Relaxed structures: Fddd Ag2SeO4(001) on P-3m1 ZrSe2(0001)

3 cells of Ag2SeO4(001) on 7 of ZrSe2(0001), with [310] along [5-4-10]; the film is strained by −2.7% and −3.3% in the plane and +2.9% along its normal. The learned potential PET-MAD placed the film on the substrate, for up to three pairs of terminations. DFT then relaxed up to 6 Å on each side of the interface, with the rest of the substrate held and the rest of the film rigid, and the same atoms of each slab alone.

The interface (42 Ag, 84 O, 77 Se and 28 Zr atoms), relaxed in r2SCAN+rVV10:
231
Lattice="-1.898 9.862 0 -7.5918 -6.5747 0 0 0 60.48" pbc="T T F"
Se -7.59 -2.192 7.145
Se -3.795 -2.192 7.145
Se -5.692 1.095 7.145
Se -1.897 1.095 7.145
Se -7.59 4.383 7.145
Se -3.795 4.383 7.145
Se -1.897 7.67 7.145
Zr -5.699 -3.296 8.707
Zr -7.597 -0.009 8.707
Zr -3.801 -0.009 8.707
Zr -5.699 3.279 8.707
Zr -1.903 3.279 8.707
Zr -3.801 6.566 8.707
Zr -1.903 9.853 8.707
Se -7.593 -4.382 10.265
Se -5.695 -1.094 10.265
Se -1.899 -1.095 10.265
Se -7.593 2.193 10.265
Se -3.797 2.193 10.265
Se -5.695 5.48 10.265
Se -1.899 5.48 10.265
Se -7.592 -2.192 13.283
Se -3.796 -2.192 13.283
Se -5.694 1.096 13.283
Se -1.898 1.096 13.283
Se -7.592 4.383 13.283
Se -3.796 4.383 13.283
Se -1.898 7.67 13.283
Zr -5.694 -3.287 14.851
Zr -7.592 0 14.851
Zr -3.796 0 14.851
Zr 0 0 14.851
Zr -5.694 3.287 14.851
Zr -1.898 3.287 14.851
Zr -3.796 6.575 14.851
Se -7.592 -4.383 16.418
Se -5.694 -1.096 16.418
Se -1.898 -1.096 16.418
Se -7.592 2.192 16.418
Se -3.796 2.192 16.418
Se -5.694 5.479 16.418
Se -1.898 5.479 16.418
Se -7.592 -2.192 19.476
Se -3.796 -2.192 19.476
Se -5.694 1.096 19.476
Se -1.898 1.096 19.476
Se -7.592 4.383 19.476
Se -3.796 4.383 19.476
Se -1.898 7.67 19.476
Zr -5.694 -3.287 21.043
Zr -7.592 0 21.043
Zr -3.796 0 21.043
Zr 0 0 21.043
Zr -5.694 3.287 21.043
Zr -1.898 3.287 21.043
Zr -3.796 6.575 21.043
Se -7.592 -4.383 22.611
Se -5.694 -1.096 22.611
Se -1.898 -1.096 22.611
Se -7.592 2.192 22.611
Se -3.796 2.192 22.611
Se -5.694 5.479 22.611
Se -1.898 5.479 22.611
Se -7.558 -2.147 25.64
Se -1.898 1.051 25.635
Se -7.622 4.387 25.616
Se -3.79 4.417 25.594
Se -3.78 -2.172 25.665
Se -5.712 1.047 25.656
Se -1.89 7.667 25.691
Zr -5.686 3.283 27.13
Zr -1.886 3.279 27.123
Zr -7.584 -6.567 27.239
Zr -5.683 -3.3 27.196
Zr -3.798 0.015 27.236
Zr -3.798 6.563 27.232
Zr -7.607 0.002 27.282
Se -7.602 -4.361 28.725
Se -3.786 2.238 28.692
Se -5.697 5.439 28.716
Se -1.907 -1.095 28.847
Se -7.568 2.237 28.775
Se -1.902 5.426 28.778
Se -5.67 -1.111 28.852
O -6.044 -4.072 31.308
O -1.576 1.883 31.289
O -2.32 7.03 31.346
O -7.172 0.692 31.386
O -4.303 1.408 31.469
O -5.225 6.341 31.465
Ag -5.328 -0.708 31.739
Ag -2.25 -1.43 31.755
Ag -7.329 -5.955 32.231
Ag -7.883 -2.796 32.229
Se -4.739 -3.792 32.298
Se -8.555 0.564 32.286
Se -2.881 1.65 32.291
Ag -6.096 2.71 32.294
Ag -3.452 5.022 32.297
O -5.065 -2.436 33.191
O -8.491 -0.808 33.21
O -2.588 0.293 33.194
O -8.646 1.922 33.23
O -3.031 2.986 33.246
O -6.439 4.746 33.263
O -5.562 -0.164 34.62
O -3.969 7.868 34.615
O -7.449 -5.68 34.66
O -7.768 -3.045 34.661
O -5.863 2.469 34.696
O -3.655 5.237 34.701
Se -7.606 -4.362 35.642
Ag -5.041 -2.192 35.606
Ag -8.22 -0.994 35.615
Ag -2.571 0.042 35.6
Se -5.71 1.122 35.635
Ag -8.886 2.138 35.628
Ag -3.168 3.217 35.648
Se -3.809 6.587 35.635
Ag -6.349 4.489 35.651
O -6.274 -4.173 36.608
O -7.035 0.927 36.616
O -4.377 1.306 36.608
O -1.341 2.023 36.616
O -5.137 6.406 36.616
O -2.478 6.785 36.608
O -7.982 -1.812 37.895
O -5.323 -1.436 37.906
O -2.288 -0.716 37.895
O -9.119 2.947 37.906
O -6.084 3.667 37.895
O -3.425 4.043 37.906
Ag -6.039 -4.996 38.915
Ag -3.467 -2.637 38.922
Se -6.656 -1.625 38.879
Se -0.962 -0.529 38.879
Ag -4.141 0.483 38.915
Ag -7.263 1.746 38.922
Ag -1.569 2.842 38.922
Se -4.758 3.854 38.879
Ag -2.243 5.962 38.915
O -6.496 -2.941 39.868
O -6.822 -0.312 39.871
O -1.128 0.784 39.871
O -4.598 2.538 39.868
O -4.924 5.167 39.871
O -2.701 8.017 39.868
O -3.652 -2.387 41.292
O -3.977 0.241 41.296
O -7.448 1.996 41.292
O -1.754 3.091 41.292
O -7.772 4.624 41.296
O -2.079 5.72 41.296
Ag -6.315 -3.182 42.242
Ag -4.418 2.297 42.242
Ag -2.52 7.776 42.242
Se -3.811 -1.074 42.284
Ag -6.994 -0.057 42.25
Ag -1.3 1.039 42.25
Se -7.606 3.309 42.284
Se -1.913 4.405 42.284
Ag -5.096 5.422 42.25
O -8.172 -1.981 43.26
O -5.137 -1.265 43.268
O -2.478 -0.885 43.26
O -8.932 3.118 43.268
O -6.274 3.498 43.26
O -3.239 4.214 43.268
O -6.084 -4.004 44.546
O -4.186 1.475 44.546
O -2.288 6.954 44.546
O -7.221 0.755 44.557
O -1.527 1.851 44.557
O -5.323 6.234 44.557
Se -4.758 -3.816 45.53
Se -8.554 0.567 45.53
Se -2.86 1.663 45.53
Ag -7.263 -5.924 45.573
Ag -7.937 -2.804 45.566
Ag -2.243 -1.709 45.566
Ag -5.365 -0.445 45.573
Ag -6.039 2.675 45.566
Ag -3.467 5.033 45.573
O -4.924 -2.504 46.523
O -8.394 -0.749 46.52
O -2.7 0.346 46.52
O -8.72 1.88 46.523
O -3.026 2.975 46.523
O -6.496 4.73 46.52
O -7.447 -5.675 47.943
O -7.772 -3.046 47.947
O -5.55 -0.196 47.943
O -5.874 2.433 47.947
O -3.652 5.283 47.943
O -3.977 7.912 47.947
Se -7.607 -4.361 48.922
Se -5.709 1.118 48.922
Se -3.811 6.596 48.922
Ag -5.12 -2.172 48.996
Ag -8.193 -1.068 48.99
Ag -2.499 0.028 48.99
Ag -8.916 2.211 48.996
Ag -3.222 3.307 48.996
Ag -6.295 4.411 48.99
O -6.25 -4.171 49.861
O -7.062 0.924 49.867
O -4.352 1.307 49.861
O -1.368 2.019 49.867
O -5.164 6.402 49.867
O -2.454 6.786 49.861
O -8.011 -1.809 51.411
O -5.293 -1.438 51.413
O -2.318 -0.713 51.411
O -9.089 2.945 51.413
O -6.114 3.67 51.411
O -3.395 4.041 51.413
Ag -6.049 -4.877 52.213
Ag -3.468 -2.755 52.218
Ag -4.151 0.602 52.213
Ag -7.264 1.629 52.218
Ag -1.57 2.724 52.218
Ag -2.253 6.081 52.213
Se -6.653 -1.622 52.379
Se -0.959 -0.527 52.379
Se -4.755 3.857 52.379
O -6.486 -2.969 53.309
O -6.813 -0.275 53.309
O -1.119 0.821 53.309
O -4.588 2.51 53.309
O -4.915 5.204 53.309
O -2.69 7.989 53.309

The strained slab of Fddd Ag2SeO4(001) alone (42 Ag, 84 O and 21 Se atoms), relaxed in r2SCAN+rVV10:
147
Lattice="-1.898 9.862 0 -7.5918 -6.5747 0 0 0 35.84" pbc="T T F"
O -6.099 -3.969 6.903
O -7.16 0.734 6.919
O -4.201 1.513 6.901
O -1.464 1.831 6.922
O -5.261 6.22 6.92
O -2.305 6.994 6.903
Se -4.736 -3.808 7.825
Se -8.533 0.574 7.824
Se -2.839 1.672 7.825
Ag -7.279 -5.926 7.9
Ag -7.865 -2.784 7.894
Ag -2.173 -1.684 7.894
Ag -5.379 -0.444 7.901
Ag -5.971 2.692 7.895
Ag -3.485 5.036 7.9
O -4.872 -2.472 8.803
O -8.421 -0.771 8.794
O -2.728 0.327 8.796
O -8.659 1.911 8.802
O -2.97 3.009 8.8
O -6.518 4.709 8.794
O -7.463 -5.686 10.321
O -7.755 -3.038 10.319
O -5.566 -0.207 10.322
O -5.856 2.441 10.32
O -3.667 5.271 10.322
O -3.959 7.919 10.319
Ag -5.064 -2.262 11.23
Ag -8.25 -0.979 11.223
Ag -2.556 0.115 11.224
Ag -8.861 2.121 11.23
Ag -3.167 3.216 11.229
Ag -6.352 4.5 11.223
Se -7.608 -4.361 11.294
Se -5.71 1.118 11.294
Se -3.812 6.596 11.294
O -6.276 -4.171 12.257
O -7.036 0.929 12.265
O -4.378 1.308 12.257
O -1.342 2.025 12.265
O -5.138 6.408 12.265
O -2.48 6.787 12.257
O -7.984 -1.81 13.544
O -2.29 -0.714 13.544
O -6.086 3.669 13.544
O -5.325 -1.434 13.555
O -9.12 2.949 13.555
O -3.427 4.045 13.555
Se -6.658 -1.623 14.528
Se -0.964 -0.527 14.528
Se -4.76 3.856 14.528
Ag -6.041 -4.994 14.563
Ag -3.468 -2.635 14.571
Ag -4.143 0.485 14.563
Ag -7.264 1.748 14.571
Ag -1.571 2.844 14.571
Ag -2.245 5.964 14.563
O -6.498 -2.939 15.517
O -6.824 -0.31 15.52
O -1.13 0.786 15.52
O -4.6 2.54 15.517
O -4.926 5.169 15.52
O -2.702 8.019 15.517
O -3.653 -2.385 16.941
O -3.978 0.243 16.945
O -7.449 1.998 16.941
O -1.755 3.094 16.941
O -7.774 4.626 16.945
O -2.08 5.722 16.945
Ag -6.317 -3.18 17.891
Se -3.812 -1.072 17.933
Ag -6.995 -0.055 17.899
Ag -1.302 1.041 17.899
Ag -4.419 2.299 17.891
Se -7.608 3.311 17.933
Se -1.914 4.407 17.933
Ag -5.097 5.424 17.899
Ag -2.521 7.778 17.891
O -8.174 -1.979 18.909
O -5.138 -1.263 18.917
O -2.48 -0.883 18.909
O -8.934 3.12 18.917
O -6.276 3.5 18.909
O -3.24 4.216 18.917
O -6.086 -4.002 20.195
O -7.222 0.757 20.206
O -4.188 1.477 20.195
O -1.529 1.853 20.206
O -5.324 6.236 20.206
O -2.29 6.956 20.195
Ag -7.264 -5.922 21.222
Se -4.76 -3.814 21.179
Ag -7.939 -2.802 21.215
Ag -2.245 -1.707 21.215
Ag -5.366 -0.443 21.222
Se -8.556 0.569 21.179
Se -2.862 1.665 21.179
Ag -6.041 2.677 21.215
Ag -3.468 5.035 21.222
O -4.926 -2.502 22.172
O -8.396 -0.747 22.169
O -2.702 0.348 22.169
O -8.722 1.882 22.172
O -3.028 2.977 22.172
O -6.498 4.732 22.169
O -7.449 -5.673 23.592
O -7.774 -3.044 23.596
O -5.551 -0.194 23.592
O -5.876 2.435 23.596
O -3.653 5.285 23.592
O -3.978 7.914 23.596
Se -7.609 -4.359 24.571
Ag -5.122 -2.17 24.645
Ag -8.195 -1.066 24.639
Ag -2.501 0.03 24.639
Se -5.711 1.12 24.571
Ag -8.918 2.213 24.645
Ag -3.224 3.309 24.645
Ag -6.297 4.413 24.639
Se -3.813 6.598 24.571
O -6.252 -4.169 25.51
O -7.064 0.926 25.516
O -4.354 1.309 25.51
O -1.37 2.021 25.516
O -5.166 6.404 25.516
O -2.456 6.788 25.51
O -8.013 -1.807 27.06
O -5.294 -1.436 27.062
O -2.319 -0.711 27.06
O -9.09 2.947 27.062
O -6.115 3.672 27.06
O -3.397 4.043 27.062
Ag -6.051 -4.875 27.862
Ag -3.47 -2.753 27.867
Ag -4.153 0.604 27.862
Ag -7.266 1.63 27.867
Ag -1.572 2.726 27.867
Ag -2.255 6.083 27.862
Se -6.655 -1.62 28.028
Se -0.961 -0.525 28.028
Se -4.757 3.859 28.028
O -6.488 -2.967 28.958
O -6.815 -0.273 28.958
O -1.121 0.823 28.958
O -4.59 2.512 28.958
O -4.917 5.206 28.958
O -2.692 7.991 28.958
